Relaxed point defects in BN (P63mc)

Each is one defect in a periodic cell, named by the atoms that it adds and removes. Nearby atoms may have rearranged, and its site needn't be the most stable one. Unless it was free, the lattice is the bulk crystal's, which may come from another functional.

One N vacancy (B126N125, atomic moments summing to 0.6 μB), loosely relaxed in r2SCAN:
251
Lattice="-11.4479 -2.2032 4.2078 -3.816 -11.0158 -4.2078 7.6319 -8.8126 4.2078" pbc="T T T"
N -1.276 -13.95 -2.634
N -7.623 -11.747 -2.629
N -5.066 -11.736 -2.626
N -2.563 -11.739 -2.624
N -2.558 -7.37 -2.646
B -6.355 -12.479 -2.1
B -3.816 -12.49 -2.1
B -1.276 -12.481 -2.102
B -3.817 -8.105 -2.141
B -5.043 -10.31 -2.039
B -2.584 -10.313 -2.036
N -3.815 -8.1 -0.55
N -1.268 -16.892 -0.528
N 1.276 -16.888 -0.531
N -7.632 -14.686 -0.531
N -5.087 -14.689 -0.529
N -2.543 -14.69 -0.529
N 0 -14.687 -0.529
N -11.457 -12.48 -0.525
N -8.906 -12.483 -0.527
N -6.358 -12.486 -0.526
N -3.815 -12.49 -0.522
N -1.273 -12.487 -0.526
N 1.271 -12.483 -0.528
N -10.176 -10.282 -0.528
N -7.626 -10.283 -0.526
N -5.087 -10.292 -0.503
N -2.541 -10.291 -0.502
N -0.003 -10.282 -0.527
N -6.355 -8.082 -0.53
N -1.274 -8.081 -0.53
N -5.084 -5.881 -0.534
N -2.546 -5.881 -0.534
N -0.001 -5.874 -0.53
N -1.272 -3.671 -0.529
B 1.295 -18.358 0.006
B -5.086 -16.157 -0.003
B -2.54 -16.158 -0.001
B 0.005 -16.157 -0.001
B 2.548 -16.151 -0.018
B -8.906 -13.952 -0.002
B -6.36 -13.955 -0.001
B -3.815 -13.957 0.001
B -1.271 -13.955 0
B 1.272 -13.953 -0.002
B -11.454 -13.948 -0.001
B -10.183 -11.75 0
B -7.632 -11.751 0.002
B -5.086 -11.759 0.013
B -2.544 -11.758 0.012
B -0.001 -11.751 0.001
B -12.743 -11.748 0.005
B -3.815 -9.553 0.014
B -8.903 -9.549 -0.001
B -6.359 -9.549 0.009
B -1.27 -9.549 0.009
B 1.271 -9.547 -0.001
B -5.085 -7.352 -0.011
B -2.544 -7.353 -0.011
B -7.628 -7.346 -0.001
B -0.001 -7.343 -0.002
B -3.815 -5.142 -0.003
B -1.273 -5.142 -0.004
B -2.54 -2.932 -0.001
B 0 -2.932 -0.002
N -6.355 -18.353 1.56
N -3.809 -18.36 1.573
N -1.256 -18.362 1.578
N 1.328 -18.363 1.583
N -10.18 -16.152 1.573
N -7.634 -16.155 1.572
N -5.085 -16.156 1.572
N -2.539 -16.162 1.575
N 0.009 -16.164 1.576
N 2.558 -16.182 1.562
N -11.456 -13.95 1.576
N -8.908 -13.952 1.574
N -6.362 -13.955 1.575
N -3.814 -13.959 1.577
N -1.269 -13.959 1.576
N 1.276 -13.961 1.575
N 3.816 -13.958 1.572
N -12.774 -11.753 1.583
N -10.192 -11.751 1.576
N -7.637 -11.752 1.577
N -5.089 -11.755 1.583
N -2.543 -11.756 1.582
N 0.002 -11.753 1.577
N 2.545 -11.752 1.576
N -11.457 -9.554 1.574
N -8.909 -9.55 1.575
N -6.364 -9.547 1.581
N -3.817 -9.547 1.583
N -1.27 -9.548 1.581
N 1.273 -9.547 1.576
N 3.816 -9.546 1.577
N -10.18 -7.347 1.575
N -7.634 -7.346 1.575
N -5.088 -7.346 1.567
N -2.547 -7.347 1.568
N 0 -7.344 1.574
N 2.544 -7.343 1.576
N -8.904 -5.141 1.576
N -6.36 -5.141 1.573
N -3.816 -5.14 1.572
N -1.273 -5.141 1.572
N 1.271 -5.141 1.574
N -5.087 -2.935 1.576
N -2.541 -2.933 1.575
N -0.001 -2.939 1.575
B -5.086 -19.092 2.098
B -2.537 -19.095 2.105
B 0.022 -19.096 2.108
B -11.45 -16.889 2.102
B -8.908 -16.887 2.098
B -6.358 -16.887 2.097
B -3.813 -16.893 2.103
B -1.265 -16.894 2.104
B 1.286 -16.902 2.101
B -10.18 -14.685 2.103
B -7.634 -14.687 2.102
B -5.088 -14.689 2.104
B -2.542 -14.693 2.104
B 0.004 -14.694 2.104
B 2.551 -14.695 2.101
B 5.08 -14.695 2.101
B -11.47 -12.487 2.107
B -8.912 -12.485 2.104
B -6.363 -12.487 2.106
B -3.816 -12.49 2.107
B -1.27 -12.489 2.105
B 1.275 -12.488 2.104
B 3.817 -12.485 2.103
B -12.734 -10.293 2.101
B -10.184 -10.284 2.103
B -7.637 -10.283 2.105
B -5.09 -10.283 2.108
B -2.543 -10.283 2.106
B 0.003 -10.283 2.105
B 2.545 -10.281 2.105
B -11.453 -8.084 2.102
B -8.908 -8.08 2.103
B -6.361 -8.078 2.103
B -3.817 -8.077 2.102
B -1.272 -8.078 2.101
B 1.273 -8.078 2.105
B 3.817 -8.077 2.107
B -10.177 -5.876 2.102
B -7.633 -5.875 2.102
B -5.089 -5.876 2.099
B -2.545 -5.876 2.098
B -0.001 -5.875 2.102
B 2.543 -5.875 2.104
B -6.361 -3.67 2.103
B -3.816 -3.67 2.101
B -1.272 -3.672 2.102
B 1.27 -3.673 2.102
B -5.086 -1.466 2.105
N -7.631 -19.058 3.631
N -6.369 -21.28 3.676
N -5.09 -19.092 3.673
N -8.906 -16.884 3.675
N -6.357 -16.885 3.674
N -3.814 -16.891 3.679
N -1.268 -16.892 3.68
N -7.632 -14.685 3.678
N -5.087 -14.687 3.68
N -2.542 -14.689 3.68
N 0.003 -14.69 3.68
N -8.906 -12.484 3.679
N -6.362 -12.485 3.68
N -3.816 -12.486 3.68
N -1.269 -12.486 3.679
N 1.276 -12.486 3.68
N 3.819 -12.484 3.679
N -10.179 -10.282 3.679
N -7.634 -10.281 3.68
N -5.09 -10.282 3.68
N -2.541 -10.282 3.677
N 0.004 -10.282 3.68
N 2.549 -10.28 3.681
N 5.095 -10.273 3.682
N -8.905 -8.078 3.678
N -6.362 -8.077 3.677
N -3.816 -8.075 3.674
N -1.269 -8.078 3.675
N 1.277 -8.078 3.681
N 3.826 -8.074 3.685
N 6.37 -8.062 3.677
N -10.177 -5.871 3.678
N -7.634 -5.871 3.678
N -5.089 -5.872 3.674
N -2.543 -5.873 3.673
N 0.002 -5.875 3.678
N -11.447 -3.663 3.679
N -8.911 -3.662 3.68
N -6.363 -3.669 3.678
B -7.633 -20.493 4.131
B -6.362 -18.355 4.19
B -3.82 -18.361 4.205
B -7.631 -16.154 4.202
B -5.087 -16.156 4.205
B -2.542 -16.158 4.207
B -8.904 -13.953 4.207
B -6.36 -13.953 4.207
B -3.815 -13.953 4.207
B -1.27 -13.954 4.208
B 1.275 -13.956 4.206
B -5.088 -11.751 4.208
B -2.543 -11.751 4.206
B 0.002 -11.751 4.208
B -7.633 -11.75 4.209
B 2.547 -11.749 4.207
B -8.905 -9.547 4.207
B -6.361 -9.546 4.207
B -3.815 -9.546 4.202
B -1.27 -9.546 4.205
B 1.276 -9.547 4.208
B 3.823 -9.543 4.209
B 6.372 -9.528 4.21
B -10.176 -7.341 4.206
B -7.634 -7.341 4.206
B -5.091 -7.34 4.201
B -2.54 -7.34 4.199
B 0.004 -7.344 4.206
B 2.553 -7.344 4.209
B -8.907 -5.133 4.206
B -6.362 -5.137 4.204
B -3.816 -5.139 4.203
B -10.186 -2.917 4.211
N -5.093 -16.164 5.782
N -6.36 -13.954 5.784
N -3.818 -13.955 5.783
N -5.089 -11.749 5.782
N -2.545 -11.75 5.78
N 0 -11.748 5.783
N -6.363 -9.546 5.781
N -3.817 -9.543 5.771
N -1.271 -9.544 5.779
N 1.275 -9.546 5.784
N -7.635 -7.342 5.781
N -5.095 -7.338 5.771
B -5.091 -14.69 6.311
B -6.359 -12.482 6.313
B -3.817 -12.482 6.31
B -1.274 -12.482 6.311
B -5.089 -10.277 6.304
B -2.544 -10.278 6.302
B -0.002 -10.279 6.313
B -6.362 -8.078 6.308
B -3.816 -8.061 6.284

One N vacancy (B126N125, charge +2, atomic moments summing to 0.5 μB), relaxed in r2SCAN:
251
Lattice="-11.4479 -2.2032 4.2078 -3.816 -11.0158 -4.2078 7.6319 -8.8126 4.2078" pbc="T T T"
N -1.272 -13.953 -2.633
N -7.636 -11.752 -2.631
N -5.079 -11.734 -2.634
N -2.554 -11.734 -2.634
N -2.553 -7.361 -2.634
B -6.387 -12.505 -2.095
B -3.816 -12.49 -2.09
B -1.246 -12.507 -2.095
B -5.275 -10.389 -2.033
B -2.359 -10.389 -2.033
B -3.816 -7.864 -2.033
N -1.269 -16.892 -0.528
N 1.276 -16.894 -0.525
N -7.634 -14.69 -0.529
N -5.088 -14.69 -0.529
N -2.543 -14.69 -0.528
N 0.002 -14.691 -0.528
N -11.456 -12.484 -0.528
N -8.908 -12.485 -0.529
N -6.364 -12.489 -0.529
N -3.816 -12.488 -0.527
N -1.269 -12.491 -0.529
N 1.274 -12.489 -0.529
N -10.18 -10.282 -0.528
N -7.639 -10.281 -0.529
N -5.098 -10.287 -0.549
N -2.535 -10.288 -0.549
N 0.005 -10.284 -0.529
N -6.363 -8.076 -0.528
N -3.816 -8.067 -0.549
N -1.269 -8.077 -0.528
N -5.089 -5.87 -0.529
N -2.541 -5.87 -0.529
N 0.002 -5.873 -0.528
N -1.27 -3.669 -0.528
B 1.268 -18.355 -0.009
B -5.087 -16.16 -0.002
B -2.543 -16.16 -0.001
B -0.003 -16.157 -0.001
B 2.538 -16.157 -0.009
B -11.448 -13.955 -0.004
B -8.906 -13.956 -0.001
B -6.362 -13.962 0.001
B -3.816 -13.965 0.002
B -1.27 -13.963 0.003
B 1.272 -13.956 -0.002
B -7.64 -11.753 0.005
B -5.089 -11.773 0.009
B -2.544 -11.774 0.009
B 0.007 -11.756 0.005
B -12.717 -11.745 -0.009
B -10.178 -11.75 -0.002
B -8.913 -9.544 0.003
B -6.381 -9.536 0.009
B -3.816 -9.547 -0.027
B -1.252 -9.537 0.008
B 1.281 -9.545 0.001
B -7.642 -7.339 0.002
B -5.107 -7.332 0.009
B -2.524 -7.332 0.009
B 0.01 -7.338 0.002
B -3.815 -5.133 0.005
B -1.265 -5.135 0.003
B -2.542 -2.936 -0.002
B 0.001 -2.94 -0.001
N -3.816 -9.547 1.544
N -6.36 -18.362 1.569
N -3.819 -18.362 1.574
N -1.272 -18.36 1.575
N 1.29 -18.36 1.574
N -10.174 -16.159 1.575
N -7.632 -16.158 1.574
N -5.089 -16.16 1.575
N -2.543 -16.159 1.575
N 0.008 -16.162 1.577
N 2.554 -16.174 1.574
N -11.446 -13.956 1.577
N -8.903 -13.955 1.574
N -6.361 -13.956 1.573
N -3.817 -13.956 1.573
N -1.27 -13.958 1.575
N 1.273 -13.956 1.575
N 3.817 -13.95 1.578
N -12.74 -11.751 1.574
N -10.179 -11.751 1.575
N -7.634 -11.751 1.574
N -5.089 -11.752 1.568
N -2.544 -11.753 1.569
N 0.001 -11.752 1.574
N 2.544 -11.749 1.574
N -11.457 -9.552 1.577
N -8.909 -9.547 1.575
N -6.362 -9.546 1.569
N -1.27 -9.547 1.568
N 1.274 -9.547 1.573
N 3.817 -9.547 1.574
N -10.179 -7.345 1.575
N -7.634 -7.343 1.573
N -5.089 -7.342 1.569
N -2.542 -7.343 1.569
N 0.002 -7.344 1.573
N 2.547 -7.343 1.574
N -8.906 -5.139 1.575
N -6.362 -5.139 1.574
N -3.816 -5.139 1.574
N -1.27 -5.138 1.575
N 1.273 -5.139 1.575
N -5.089 -2.938 1.574
N -2.543 -2.936 1.574
N 0 -2.928 1.577
B -5.087 -19.095 2.096
B -2.551 -19.097 2.103
B -0.032 -19.107 2.112
B -11.443 -16.896 2.103
B -8.902 -16.889 2.099
B -6.36 -16.889 2.098
B -3.816 -16.892 2.102
B -1.275 -16.89 2.106
B 1.267 -16.889 2.117
B -10.166 -14.694 2.104
B -7.631 -14.689 2.102
B -5.089 -14.691 2.103
B -2.545 -14.691 2.105
B -0.001 -14.689 2.107
B 2.54 -14.655 2.113
B 5.093 -14.654 2.112
B -11.417 -12.498 2.113
B -8.901 -12.489 2.105
B -6.364 -12.489 2.102
B -3.817 -12.491 2.102
B -1.269 -12.489 2.103
B 1.274 -12.48 2.105
B 3.816 -12.474 2.103
B -12.716 -10.279 2.117
B -10.177 -10.281 2.106
B -7.637 -10.283 2.102
B -5.091 -10.283 2.091
B -2.542 -10.283 2.091
B 0.005 -10.283 2.102
B 2.544 -10.281 2.102
B -11.446 -8.078 2.106
B -8.906 -8.077 2.105
B -6.365 -8.076 2.102
B -3.816 -8.076 2.091
B -1.267 -8.076 2.102
B 1.275 -8.078 2.103
B 3.814 -8.08 2.098
B -10.177 -5.875 2.102
B -7.634 -5.873 2.103
B -5.09 -5.87 2.102
B -2.542 -5.871 2.102
B 0.002 -5.875 2.104
B 2.544 -5.875 2.102
B -6.361 -3.672 2.102
B -3.821 -3.673 2.105
B -1.271 -3.673 2.106
B 1.272 -3.675 2.106
B -5.098 -1.475 2.104
N -6.368 -21.293 3.685
N -7.632 -19.103 3.685
N -5.092 -19.096 3.683
N -8.901 -16.899 3.68
N -6.362 -16.898 3.68
N -3.818 -16.893 3.679
N -1.275 -16.891 3.679
N -7.631 -14.692 3.678
N -5.089 -14.691 3.678
N -2.545 -14.689 3.679
N -0.002 -14.687 3.679
N -8.902 -12.486 3.678
N -6.359 -12.485 3.675
N -3.817 -12.486 3.675
N -1.273 -12.485 3.675
N 1.271 -12.482 3.678
N 3.818 -12.481 3.679
N -10.174 -10.28 3.679
N -7.631 -10.281 3.675
N -5.087 -10.281 3.664
N -2.545 -10.282 3.665
N 0 -10.281 3.676
N 2.546 -10.279 3.678
N 5.093 -10.276 3.68
N -8.904 -8.077 3.679
N -6.361 -8.077 3.675
N -3.816 -8.079 3.664
N -1.271 -8.079 3.674
N 1.275 -8.078 3.678
N 3.823 -8.077 3.679
N 6.367 -8.074 3.685
N -10.177 -5.872 3.68
N -7.634 -5.873 3.679
N -5.089 -5.876 3.676
N -2.544 -5.876 3.675
N 0.001 -5.876 3.679
N -11.448 -3.668 3.683
N -8.909 -3.667 3.68
N -6.364 -3.672 3.679
B -7.632 -20.563 3.94
B -6.354 -18.359 4.199
B -3.815 -18.358 4.207
B -7.631 -16.156 4.204
B -5.087 -16.157 4.203
B -2.547 -16.156 4.207
B -8.901 -13.955 4.206
B -6.359 -13.954 4.204
B -3.816 -13.957 4.204
B -1.275 -13.953 4.207
B 1.265 -13.948 4.209
B -5.088 -11.753 4.194
B -2.544 -11.753 4.195
B -7.631 -11.75 4.204
B -0.001 -11.75 4.205
B 2.544 -11.748 4.206
B 6.363 -9.553 4.199
B -8.902 -9.545 4.206
B -6.362 -9.546 4.194
B -3.816 -9.547 4.18
B -1.27 -9.546 4.194
B 1.272 -9.546 4.205
B 3.815 -9.547 4.203
B -10.174 -7.342 4.207
B -7.634 -7.342 4.204
B -5.09 -7.343 4.194
B -2.542 -7.343 4.194
B 0.002 -7.343 4.203
B 2.544 -7.343 4.204
B -8.905 -5.142 4.204
B -6.361 -5.141 4.205
B -3.816 -5.142 4.205
B -10.179 -2.944 4.199
N -5.089 -16.157 5.782
N -6.359 -13.951 5.782
N -3.817 -13.95 5.782
N -0.002 -11.75 5.782
N -5.088 -11.749 5.777
N -2.545 -11.75 5.778
N -6.359 -9.547 5.777
N -3.816 -9.547 5.763
N -1.274 -9.549 5.777
N 1.269 -9.548 5.783
N -7.629 -7.346 5.782
N -5.086 -7.345 5.778
B -5.087 -14.682 6.311
B -6.363 -12.484 6.306
B -3.817 -12.486 6.304
B -1.27 -12.486 6.306
B -5.097 -10.286 6.265
B -2.536 -10.287 6.265
B 0 -10.285 6.307
B -6.36 -8.078 6.304
B -3.816 -8.069 6.265
